Relaxed point defects in NbRuO4 (I41md)

Each is one defect in a periodic cell, named by the atoms that it adds and removes. Nearby atoms may have rearranged, and its site needn't be the most stable one. Unless it was free, the lattice is the bulk crystal's, which may come from another functional.

One O vacancy (Nb12O47Ru12, net moment 12 μB), relaxed in r2SCAN:
71
Lattice="-6.7925 6.7925 0 6.7925 6.7925 0 -3.3963 -3.3963 -8.7175" pbc="T T T"
Nb -3.423 3.409 -8.691
O -8.899 3.401 -7.473
Ru -6.895 3.399 -7.452
O -4.905 3.397 -7.468
O -1.936 3.429 -7.467
O 2.051 3.441 -7.467
O -5.482 0.005 -7.39
O -1.481 0.025 -7.388
Ru 0.047 3.427 -7.444
O -5.357 6.826 -7.388
O -1.356 6.808 -7.386
Nb -3.509 -0.012 -7.284
Nb -3.316 6.837 -7.306
Nb -0.017 0.013 -6.075
O -3.437 1.46 -6.077
O -3.436 5.346 -6.059
Ru -3.425 3.399 -6.047
O -6.837 4.767 -5.963
O 3.402 5.385 -5.951
O -3.434 8.242 -5.982
O 0.011 2.062 -5.95
Ru 3.374 3.419 -5.908
O 0 4.786 -5.914
O -0.058 8.84 -5.911
Nb 0.005 6.808 -5.762
Ru -3.486 6.734 -4.596
O -5.492 6.78 -4.553
O -1.51 6.772 -4.57
Ru -3.313 0.016 -4.454
O -1.326 0.028 -4.52
O -4.75 3.404 -4.491
O -2.096 3.391 -4.498
O 1.477 6.805 -4.511
Nb -6.707 3.448 -4.377
Nb -0.137 3.389 -4.379
O 1.933 3.481 -4.44
O -1.985 10.302 -4.433
Nb -3.424 9.91 -3.184
O 0.01 1.975 -3.067
O -6.789 4.863 -3.066
O -0.043 4.864 -3.131
Ru -0.039 6.806 -3.127
O -3.433 8.059 -3.068
O -0.064 8.766 -3.134
Ru -0.005 0.013 -2.97
O -3.385 1.401 -2.983
O -3.434 5.421 -3.023
Nb -3.42 3.457 -2.862
Ru 0.047 3.453 -1.667
O 2.083 3.529 -1.706
Ru -0.096 10.19 -1.667
O -2.126 10.276 -1.702
O -1.933 3.431 -1.637
O 5.269 6.74 -1.622
O -5.324 6.814 -1.57
O -1.378 6.804 -1.595
O 1.333 6.784 -1.628
O 1.886 10.172 -1.639
Nb -3.329 6.786 -1.378
Nb 3.276 6.902 -1.429
Nb -0.036 0.022 -0.27
O -0.007 2.062 -0.173
Ru -3.421 3.417 -0.197
O -3.437 5.344 -0.158
O 3.382 5.392 -0.181
O -3.428 8.275 -0.163
O 3.386 8.269 -0.168
O -0.035 11.558 -0.166
Ru 3.374 3.454 -0.107
O -0.008 4.793 -0.132
O -0.053 8.822 -0.14
